Relaxed point defects in NbSbO5 (Cc)

Each is one defect in a periodic cell, named by the atoms that it adds and removes. Nearby atoms may have rearranged, and its site needn't be the most stable one. Unless it was free, the lattice is the bulk crystal's, which may come from another functional.

One O vacancy (Nb12O59Sb12), relaxed in r2SCAN:
83
Lattice="5.1547 -7.2241 5.3228 5.1547 7.2241 5.3228 7.677 0 21.2265" pbc="T T T"
O 1.78 0.44 3.307
Sb 3.616 1.196 3.806
Sb 3.695 -3.72 3.904
O 2.576 -1.88 4.663
O 3.762 0.437 5.556
Sb 2.938 -1.092 6.441
O 4.749 -1.927 6.592
O 4.802 2.936 6.626
O 5.96 -4.457 7.749
O 5.915 0.264 7.773
O 5.96 5.169 7.753
O 6.951 -2.009 8.637
O 6.863 2.748 8.567
Sb 8.78 -1.231 9.099
Nb 5.841 -3.552 9.333
Nb 5.826 1.27 9.288
O 7.839 -4.425 9.959
O 7.878 0.434 9.952
O 5.344 -0.281 10.461
O 8.874 -1.998 10.855
O 6.382 2.087 11.239
O 6.293 -2.778 11.288
Sb 8.126 -3.565 11.769
Sb 8.031 1.111 11.816
O 9.906 0.589 11.891
Nb 5.164 -1.258 11.981
O 7.188 -5.152 12.625
O 7.168 -0.397 12.642
O 7.181 4.493 12.591
O 8.322 2.158 13.369
O 8.282 -2.763 13.503
O 8.25 6.877 13.516
Sb 7.459 3.626 14.391
Sb 7.504 -1.262 14.457
O 9.264 -5.291 14.64
Nb 11.052 -1.147 14.644
O 9.294 -0.468 14.614
O 9.284 4.367 14.606
O 6.539 0.343 15.236
O 10.426 -2.705 15.731
O 10.449 2.127 15.714
O 7.626 2.743 16.072
O 7.621 -2.057 16.184
O 11.415 -0.311 16.654
Sb 6.816 1.23 17.019
O 8.634 0.465 17.233
O 8.643 -4.337 17.289
Nb 10.343 -3.61 17.292
Nb 10.319 1.2 17.29
O 9.804 -6.922 18.392
O 9.801 -2.09 18.387
O 9.805 2.742 18.372
O 10.824 -4.447 19.222
O 10.775 0.401 19.267
O 10.84 5.212 19.252
Sb 12.6 1.174 19.752
Nb 9.678 -1.144 19.95
O 7.963 -0.47 19.898
Nb 9.735 3.692 19.934
O 11.664 -2.039 20.588
O 11.689 2.771 20.602
O 9.159 -2.687 21.038
O 9.103 2.147 21.034
O 12.725 0.348 21.48
O 10.114 -0.35 21.906
O 10.156 4.455 21.909
Sb 11.931 -1.181 22.412
Sb 11.973 3.64 22.4
O 13.76 -1.924 22.576
Nb 9.033 1.209 22.581
O 11.008 2.064 23.222
O 11.023 -2.775 23.289
O 12.138 -5.182 24.04
O 12.079 -0.334 24.127
O 12.103 4.453 24.129
O 13.242 -2.796 25.19
O 13.124 1.944 25.218
Nb 14.833 1.266 25.259
O 14.299 -0.28 26.362
O 15.306 2.045 27.181
Nb 14.157 -1.258 27.89
Nb 14.21 3.583 27.929
O 16.154 -0.352 28.54
